Relaxed point defects in Sr6Zn2As2Se5 (R-3m)

Each is one defect in a periodic cell, named by the atoms that it adds and removes. Nearby atoms may have rearranged, and its site needn't be the most stable one. Unless it was free, the lattice is the bulk crystal's, which may come from another functional.

One Se vacancy (As14Se34Sr42Zn14, net moment 0.5 μB), relaxed in r2SCAN+rVV10:
104
Lattice="-8.6674 -7.5062 0 2.1669 -11.2593 0 -4.3337 -2.5021 25.3826" pbc="T T T"
Sr -6.501 -13.761 1.833
Sr -2.167 -13.762 1.833
Sr -4.334 -10.008 1.833
Sr 0 -10.008 1.833
Sr -6.5 -6.255 1.833
Sr -2.167 -6.255 1.833
Sr 0 -2.502 1.833
Se -6.501 -16.263 3.653
Se -4.334 -12.51 3.654
Se 0 -12.51 3.653
Se -6.501 -8.757 3.654
Se -2.167 -8.757 3.653
Se -4.334 -5.004 3.654
Se 0 -5.004 3.654
Sr -4.334 -15.012 5.494
Sr -6.501 -11.259 5.494
Sr -2.167 -11.259 5.494
Sr -8.667 -7.506 5.494
Sr -4.334 -7.506 5.494
Sr 0 -7.506 5.494
Sr -2.167 -3.753 5.494
Se -6.5 -13.762 7.314
Se -2.167 -13.761 7.314
Se -8.668 -10.008 7.314
Se -4.334 -10.008 7.314
Se 0 -10.008 7.314
Se -6.5 -6.255 7.314
Se -2.167 -6.255 7.314
Sr -6.5 -16.264 9.151
Sr -8.668 -12.511 9.151
Sr -4.334 -12.51 9.152
Sr 0.001 -12.51 9.151
Sr -6.501 -8.757 9.151
Sr -2.167 -8.757 9.151
Sr -4.333 -5.004 9.151
As -8.667 -15.014 11.069
As -4.333 -15.014 11.07
As -6.502 -11.259 11.07
As -2.166 -11.258 11.07
As -8.667 -7.506 11.071
As -4.335 -7.506 11.069
As -2.166 -3.752 11.069
Zn -8.666 -17.515 11.757
Zn -6.501 -13.763 11.754
Zn -2.165 -13.761 11.754
Zn -8.668 -10.006 11.757
Zn -4.335 -10.007 11.754
Zn -6.502 -6.257 11.757
Zn -2.167 -6.255 11.757
Zn -8.67 -15.011 13.617
Zn -4.334 -15.012 13.617
Zn -6.5 -11.259 13.617
Zn -2.167 -11.26 13.617
Zn -8.667 -7.506 13.624
Zn -4.331 -7.505 13.617
Zn -2.167 -3.757 13.617
As -8.666 -17.516 14.329
As -6.5 -13.762 14.321
As -2.167 -13.761 14.321
As -8.667 -10.006 14.329
As -4.334 -10.008 14.321
As -6.503 -6.256 14.329
As -2.167 -6.255 14.323
Sr -6.501 -16.239 16.194
Sr -8.668 -12.51 16.221
Sr -4.334 -12.51 16.222
Sr -10.855 -8.77 16.193
Sr -6.479 -8.769 16.193
Sr -2.166 -8.757 16.221
Sr -4.334 -5.005 16.221
Se -8.658 -15.031 18.069
Se -4.346 -15.029 18.068
Se -2.146 -11.262 18.068
Se -10.823 -11.241 18.069
Se -6.509 -11.24 18.068
Se -4.355 -7.505 18.069
Sr -8.685 -17.505 19.906
Sr -10.834 -13.761 19.881
Sr -6.5 -13.76 19.886
Sr -2.169 -13.761 19.886
Sr -8.667 -10.028 19.906
Sr -4.333 -10.01 19.886
Sr -6.483 -6.245 19.906
Se -10.831 -16.263 21.716
Se -6.501 -16.271 21.709
Se -8.669 -12.508 21.716
Se -4.334 -12.51 21.719
Se -10.827 -8.754 21.709
Se -6.507 -8.753 21.709
Se -4.335 -5.007 21.716
Sr -10.835 -18.767 23.554
Sr -8.667 -15.012 23.555
Sr -4.334 -15.011 23.554
Sr -10.835 -11.259 23.555
Sr -6.499 -11.26 23.554
Sr -8.667 -7.506 23.557
Sr -4.333 -7.507 23.555
Se -8.668 -17.514 25.375
Se -10.834 -13.761 25.375
Se -6.501 -13.762 25.375
Se -8.668 -10.009 25.375
Se -4.334 -10.008 25.375
Se -6.5 -6.255 25.375
Se -4.333 -2.502 25.375
